Relaxed surfaces of AlAs (F-43m)

Miller indices refer to the conventional cell with roughly a = 5.7 Å. A slab's termination, or an adsorbate's site, needn't be the most stable one. Unless it was free, the lattice is the bulk crystal's, which may come from another functional.

A (110) slab with H added as an adsorbate (Al8As8H, net moment 1 μB), relaxed in RPBE with the first 8 atoms held:
17
Lattice="4.0815 5.7721 0 -4.0815 5.7721 0 0 0 20.0422" pbc="T T F"
As -2.041 7.23 5.475
As 2.041 7.23 5.475
Al 0 0.302 6.237
Al 0 6.074 6.237
Al -2.041 8.493 7.627
Al 2.041 8.493 7.627
As 0 4.18 7.806
As 0 9.952 7.806
As 2.03 7.055 9.734
As -2.012 7.135 9.756
Al 0.034 11.458 9.83
Al -0.035 5.577 9.94
Al -1.896 3.148 11.332
As -0.06 9.831 11.702
Al 1.828 2.728 11.883
As -0.009 4.407 12.134
H -2.172 7.533 13.156

A (110) slab with H added as an adsorbate (Al8As8H), relaxed in RPBE with the first 8 atoms held:
17
Lattice="4.0815 5.7721 0 -4.0815 5.7721 0 0 0 20.0422" pbc="T T F"
As -2.041 7.23 5.475
As 2.041 7.23 5.475
Al 0 0.302 6.237
Al 0 6.074 6.237
Al -2.041 8.493 7.627
Al 2.041 8.493 7.627
As 0 4.18 7.806
As 0 9.952 7.806
As -2.036 7.084 9.737
As 2.035 7.083 9.739
Al 0 11.393 9.842
Al -0.001 5.57 9.961
Al -1.829 3.337 11.1
Al 1.824 3.358 11.076
As 0 9.82 11.867
As -0.005 4.442 12.24
H 0.012 10.9 12.939

A (110) slab with H added as an adsorbate (Al8As8H), relaxed in RPBE with the first 8 atoms held:
17
Lattice="4.0815 5.7721 0 -4.0815 5.7721 0 0 0 20.0422" pbc="T T F"
As -2.041 7.23 5.475
As 2.041 7.23 5.475
Al 0 0.302 6.237
Al 0 6.074 6.237
Al -2.041 8.493 7.627
Al 2.041 8.493 7.627
As 0 4.18 7.806
As 0 9.952 7.806
As 1.952 7.045 9.742
As -2.085 7.163 9.769
H -1.917 4.48 9.871
Al -0.011 11.38 9.935
Al -0.196 5.469 9.984
Al -2.064 3.325 11.126
Al 2.06 3.281 11.356
As -0.005 10.171 12.124
As 0.008 4.282 12.188

A (110) slab with OH added as an adsorbate (Al8As8HO, net moment 1 μB), relaxed in RPBE with the first 8 atoms held:
18
Lattice="4.0815 5.7721 0 -4.0815 5.7721 0 0 0 20.0422" pbc="T T F"
As -2.041 7.23 5.475
As 2.041 7.23 5.475
Al 0 0.302 6.237
Al 0 6.074 6.237
Al -2.041 8.493 7.627
Al 2.041 8.493 7.627
As 0 4.18 7.806
As 0 9.952 7.806
As -2.049 7.055 9.737
Al 0.032 5.668 9.841
As 2.061 7.134 9.758
Al -0.034 11.358 9.932
Al 2.163 3.148 11.339
As -0.08 4.052 11.726
Al 1.78 8.497 11.885
As -0.029 10.189 12.129
O 1.715 7.468 13.278
H 2.346 6.743 13.4

A (110) slab with OH added as an adsorbate (Al8As8HO, net moment 1 μB), relaxed in RPBE with the first 8 atoms held:
18
Lattice="4.0815 5.7721 0 -4.0815 5.7721 0 0 0 20.0422" pbc="T T F"
As -2.041 7.23 5.475
As 2.041 7.23 5.475
Al 0 0.302 6.237
Al 0 6.074 6.237
Al -2.041 8.493 7.627
Al 2.041 8.493 7.627
As 0 4.18 7.806
As 0 9.952 7.806
As -2.17 7.014 9.599
As 1.981 7.073 9.805
Al -0.096 5.623 9.9
Al -0.05 0.262 10.878
Al 1.732 9.021 11.273
Al 1.476 2.846 11.5
As -0.335 4.463 12.043
As -0.422 9.731 12.182
O 0.709 1.306 12.306
H 0.273 1.319 13.174
